Relaxed structures: Fm-3m PtSn2(111) on P63/mmc Ti(0001)

3 cells of PtSn2(111) on 7 of Ti(0001), with [11-2] along [5-4-10]; the film is strained by −1.9% and −1.9% in the plane and +2.8% along its normal. The learned potential PET-MAD placed the film on the substrate, for up to three pairs of terminations. DFT then relaxed up to 6 Å on each side of the interface, with the rest of the substrate held and the rest of the film rigid, and the same atoms of each slab alone.

The interface (12 Pt, 24 Sn and 35 Ti atoms), relaxed in r2SCAN+rVV10:
71
Lattice="-1.465 7.6124 0 -5.86 -5.0749 0 0 0 38.4" pbc="T T F"
Ti -5.869 -1.69 6.825
Ti -2.939 -1.69 6.825
Ti -4.404 0.847 6.825
Ti -1.474 0.847 6.825
Ti -5.869 3.385 6.825
Ti -2.939 3.385 6.825
Ti -1.474 5.922 6.825
Ti -5.86 -3.384 8.996
Ti -4.395 -0.847 8.996
Ti -1.465 -0.847 8.996
Ti -5.86 1.691 8.996
Ti -2.93 1.691 8.996
Ti -4.395 4.228 8.996
Ti -1.465 4.228 8.996
Ti -5.86 -1.692 11.355
Ti -2.93 -1.692 11.355
Ti -4.395 0.846 11.355
Ti -1.465 0.846 11.355
Ti -5.86 3.383 11.355
Ti -2.93 3.383 11.355
Ti -1.465 5.921 11.355
Ti -5.8 -3.343 13.566
Ti -1.532 -0.815 13.569
Ti -5.855 1.618 13.568
Ti -3.147 1.755 13.709
Ti -1.407 4.011 13.713
Ti -4.232 4.388 13.709
Ti -4.392 -0.847 13.834
Ti -1.454 0.941 15.64
Ti -5.785 3.327 15.64
Ti -1.552 5.885 15.646
Ti -5.74 -1.854 16.095
Ti -2.851 -1.513 16.091
Ti -4.593 0.827 16.095
Ti -2.929 3.376 16.172
Pt -7.322 2.537 17.579
Sn -2.514 0.995 18.164
Sn -5.193 4.208 18.168
Sn -1.068 4.929 18.173
Pt -4.387 -0.853 18.859
Pt -2.925 3.375 19.395
Sn -6.244 -2.71 20.08
Sn -1.855 -1.538 20.089
Sn -5.05 1.673 20.1
Sn -4.387 -0.862 21.896
Sn -7.313 2.519 22.022
Sn -2.922 3.368 22.059
Pt -6.33 -2.547 23.042
Pt -3.426 5.911 23.049
Pt -4.871 1.661 23.056
Sn -6.827 -0.017 23.97
Sn -2.432 0.829 23.97
Sn -5.362 4.212 23.97
Sn -6.339 -2.555 25.821
Sn -4.874 1.675 25.821
Sn -3.409 5.904 25.821
Pt -6.826 -0.017 26.811
Pt -2.431 0.829 26.811
Pt -5.361 4.212 26.811
Sn -4.385 -0.864 27.783
Sn -7.315 2.519 27.783
Sn -2.92 3.365 27.783
Sn -6.823 -0.022 29.679
Sn -2.428 0.824 29.679
Sn -5.358 4.208 29.679
Pt -4.382 -0.867 30.514
Pt -7.312 2.516 30.514
Pt -2.917 3.362 30.514
Sn -6.335 -2.563 31.651
Sn -4.87 1.666 31.651
Sn -3.405 5.896 31.651

The strained slab of Fm-3m PtSn2(111) alone (12 Pt and 24 Sn atoms), relaxed in r2SCAN+rVV10:
36
Lattice="-1.465 7.6124 0 -5.86 -5.0749 0 0 0 26.88" pbc="T T F"
Sn -2.446 0.836 6.741
Sn -5.376 4.219 6.741
Sn -0.981 5.065 6.741
Pt -4.394 -0.858 7.858
Pt -2.929 3.371 7.858
Pt -1.464 7.6 7.858
Sn -6.345 -2.55 8.657
Sn -4.88 1.679 8.657
Sn -3.415 5.908 8.657
Sn -4.394 -0.858 10.579
Sn -2.929 3.371 10.579
Sn -1.464 7.6 10.579
Pt -4.881 1.678 11.528
Pt -0.486 2.524 11.527
Pt -3.416 5.908 11.527
Sn -6.832 -0.014 12.506
Sn -2.438 0.832 12.506
Sn -5.367 4.215 12.506
Sn -6.344 -2.552 14.357
Sn -4.879 1.678 14.357
Sn -3.414 5.907 14.357
Pt -6.832 -0.014 15.348
Pt -2.437 0.832 15.348
Pt -5.367 4.215 15.348
Sn -4.39 -0.861 16.319
Sn -7.32 2.522 16.319
Sn -2.925 3.368 16.319
Sn -6.829 -0.019 18.216
Sn -2.434 0.827 18.216
Sn -5.364 4.211 18.216
Pt -4.387 -0.864 19.05
Pt -7.317 2.519 19.05
Pt -2.922 3.365 19.05
Sn -6.341 -2.56 20.187
Sn -4.876 1.669 20.187
Sn -3.411 5.899 20.187
